Relaxed surfaces of Li3CaSbO5 (P-1)

Miller indices refer to the conventional cell with roughly a = 5.6 Å, b = 7.9 Å, c = 5.3 Å, alpha = 103.0°, beta = 101.8°, gamma = 105.9°. A slab's termination, or an adsorbate's site, needn't be the most stable one. Unless it was free, the lattice is the bulk crystal's, which may come from another functional.

A (11-1) slab (6 Ca, 18 Li, 30 O and 6 Sb atoms), relaxed in r2SCAN:
60
Lattice="6.8795 0 0 0.0804 8.503 0 0 0 25.5508" pbc="T T F"
O 3.051 2.165 7.827
Li 3.061 4.224 7.779
Li 2.89 0.068 8.016
O 2.698 6.212 7.973
Ca 4.937 6.37 8.408
O 4.903 4.075 8.462
O 4.778 0.165 8.562
Sb 4.753 2.134 8.77
O 6.597 2.069 9.286
O 0.066 6.4 9.368
Li 6.615 4.287 9.516
Li 6.664 8.48 9.492
Ca 1.835 2.127 9.757
Sb 1.989 6.38 9.772
O 1.954 8.361 9.829
O 1.85 4.374 10.103
O 3.857 6.358 10.498
O 4.047 2.215 10.567
Li 4.131 8.403 10.728
Li 3.957 4.318 10.756
Li 6.054 6.396 11.171
Li 5.914 2.19 11.412
O 6.234 4.354 11.43
O 5.946 8.406 11.57
O 1.373 6.304 11.83
Ca 1.243 0.062 12.115
O 1.206 2.336 12.057
Sb 1.214 4.308 12.126
O 3.09 4.296 12.692
Li 3.22 2.177 12.775
Li 3.26 6.428 12.775
O 3.349 0.057 12.859
Sb 5.225 0.046 13.425
Ca 5.196 4.292 13.435
O 5.233 2.018 13.494
O 5.146 6.553 13.72
O 0.574 4.45 13.98
O 0.205 -0.001 14.121
Li 0.525 2.163 14.139
Li 0.465 6.46 14.38
Li 2.482 0.035 14.795
Li 2.389 4.453 14.822
O 2.392 2.138 14.983
O 2.663 6.498 15.053
O 4.67 8.482 15.448
O 4.566 4.495 15.722
Ca 4.604 2.226 15.794
Sb 4.53 6.477 15.778
Li 6.704 0.066 16.035
Li 6.735 4.376 16.059
O 6.453 6.456 16.183
O 6.722 2.285 16.265
Sb 1.686 2.219 16.781
O 1.661 4.188 16.989
O 1.536 0.278 17.088
Ca 1.583 6.486 17.143
Li 3.549 4.285 17.535
O 3.822 6.644 17.578
O 3.388 2.188 17.724
Li 3.378 0.129 17.771

A (010) slab (8 Ca, 24 Li, 40 O and 8 Sb atoms), relaxed in r2SCAN:
80
Lattice="6.8795 0 0 0.4404 8.4748 0 0 0 29.6108" pbc="T T F"
Li 6.9 0.476 8.06
O 4.977 0.681 8.113
O 1.424 4.82 8.148
Li 2.981 1.405 8.744
Li 6.677 5.662 8.78
Ca 2.605 6.575 8.824
O 1.012 1.932 8.897
Ca 5.595 2.682 8.912
O 4.849 6.235 8.942
O 0.447 7.515 9.327
O 3.504 3.152 9.449
Sb 1.62 3.671 9.674
Sb 5.369 7.969 9.664
O 3.45 8.405 9.998
O 6.641 4.197 10.191
Li 1.011 0.492 10.365
Li 4.55 4.844 10.394
O 5.529 1.176 10.771
O 2.366 5.397 10.773
Li 3.814 2.249 11.305
Li 0.652 6.484 11.276
O 5.531 7.188 11.536
O 1.803 2.963 11.585
Li 3.375 7.685 11.931
Li 6.609 3.427 12.001
O 4.357 3.992 12.242
O 1.139 8.244 12.221
Sb 5.717 0.373 12.635
Sb 2.524 4.625 12.65
O 3.825 0.817 12.952
O 0.674 5.15 13.022
Ca 1.725 1.507 13.332
Ca 5.422 5.718 13.311
O 6.36 2.014 13.473
O 3.191 6.294 13.462
Li 1.395 7.02 13.969
Li 4.658 2.814 14.053
O 2.503 3.542 14.301
O 6.133 7.751 14.278
Li 4.075 8.18 14.693
Li 0.627 4.272 14.918
O 1.759 0.434 15.31
O 5.448 4.701 15.333
Li 6.483 1.163 15.558
Li 3.307 5.432 15.642
O 4.781 1.962 16.138
O 1.51 6.158 16.149
Ca 2.537 2.47 16.279
Ca 6.159 6.733 16.3
O 4.027 7.301 16.588
O 0.436 3.159 16.659
Sb 5.424 3.604 16.976
Sb 2.178 7.827 16.961
O 3.563 4.207 17.39
O 7.224 8.46 17.368
Li 4.532 0.55 17.61
Li 1.327 4.766 17.68
O 2.459 1.014 18.025
O 6.05 5.264 18.075
Li 0.447 1.727 18.306
Li 4.05 5.968 18.334
O 5.612 2.801 18.84
O 2.336 7.054 18.838
Li 3.251 3.484 19.246
Li 7.031 7.607 19.216
O 4.94 8.254 19.419
O 1.252 4.046 19.613
Sb 2.641 0.305 19.937
Sb 6.212 4.483 19.947
O 0.757 0.825 20.162
O 4.255 4.936 20.284
Ca 5.546 1.294 20.699
O 3.25 2.045 20.714
O 6.732 6.217 20.669
Ca 2.097 5.876 20.787
Li 4.904 6.789 20.831
Li 1.28 2.571 20.867
O 6.164 3.296 21.498
O 3.278 7.632 21.463
Li 4.24 3.501 21.551

A (21-1) slab (10 Ca, 30 Li, 50 O and 10 Sb atoms), relaxed in r2SCAN:
100
Lattice="8.5033 0 0 -2.272 10.7138 0 0 0 25.055" pbc="T T F"
O 3.965 6.866 7.307
Ca -0.119 8.577 7.611
O 0.172 2.134 7.746
O 4.051 2.117 7.714
Ca 6.365 2.137 7.725
Li 4.156 4.252 7.711
O 4.172 10.553 7.748
O 2.161 4.097 7.849
Li 0.136 4.523 7.806
O -0.004 6.411 7.803
Li 1.976 6.403 7.765
Li 0.058 0.073 7.906
O 2.092 0.176 7.875
Li 6.548 6.268 7.897
Sb 4.172 8.625 7.935
Sb 2.113 2.126 8.04
O 6.127 8.66 7.951
O 2.138 8.751 8.14
Li 4.2 0.108 8.172
O 6.117 4.378 8.151
Li -0.037 6.452 9.723
O 4.067 8.513 9.928
O 2.155 2.121 9.983
O 0.065 8.671 10.019
Li 2.136 0.116 10.143
Li 6.412 0.31 10.101
O 6.307 2.335 10.069
Sb 6.336 4.326 10.097
Ca 2.056 4.443 10.111
O -0.204 4.313 10.213
O 6.337 6.291 10.238
O 2.055 6.664 10.172
Sb 2.003 8.622 10.212
O 2.134 10.614 10.19
Li -0.045 2.122 10.258
Li 4.246 2.135 10.298
Ca 6.37 8.545 10.288
O 8.387 0.131 10.54
O 4.326 4.363 10.456
Li 4.214 6.496 10.506
O 6.255 4.276 12.224
O 2.152 8.589 12.16
Li 6.381 6.48 12.31
Li 2.072 6.635 12.344
Sb 0.043 0.127 12.495
Ca 4.266 0.135 12.482
Li 2.142 2.228 12.527
Li 6.394 2.228 12.527
O 4.233 2.373 12.469
O 2.274 4.357 12.465
O 4.298 6.318 12.491
O 2.01 0.1 12.59
O 0.051 2.083 12.586
Ca 0.018 4.321 12.573
Sb 4.241 4.33 12.56
O 6.217 8.853 12.564
Li -0.06 8.536 12.711
Li 4.134 8.69 12.745
O 6.533 0.181 12.831
O -0.14 6.581 12.895
O 4.4 4.326 14.515
Li 6.302 8.675 14.549
O 8.461 0.093 14.599
O 4.488 0.143 14.842
Li 0.038 2.321 14.757
Li 4.329 2.334 14.797
Sb 0.009 6.549 14.843
Ca 4.145 6.625 14.767
O 4.178 8.879 14.817
Ca 2.228 0.014 14.944
Li 2.148 4.34 14.912
O -0.122 4.557 14.865
O -0.043 8.506 14.883
Sb 6.452 0.131 14.958
O 6.48 2.121 14.985
Li 6.375 4.146 14.954
O 1.947 6.499 15.036
O 2.129 2.336 15.072
O 6.448 6.657 15.127
Li 2.049 8.718 15.332
O 6.67 0.078 16.904
Li 0.084 4.349 16.883
O -0.126 6.419 16.915
Sb 2.171 2.331 17.015
Li 4.225 4.384 17.149
O 4.388 6.51 17.104
Sb 6.344 6.545 17.12
O 2.123 0.36 17.206
O 2.192 4.28 17.18
Li 3.967 8.902 17.158
Li 1.876 10.648 17.249
Li 0.128 0.205 17.344
O 0.232 2.34 17.341
O 4.112 2.323 17.309
Ca 6.423 2.319 17.33
O 6.343 4.617 17.307
Li 0.036 8.767 17.29
O 2.016 8.759 17.252
Ca 2.131 6.593 17.444
O 6.55 8.304 17.748
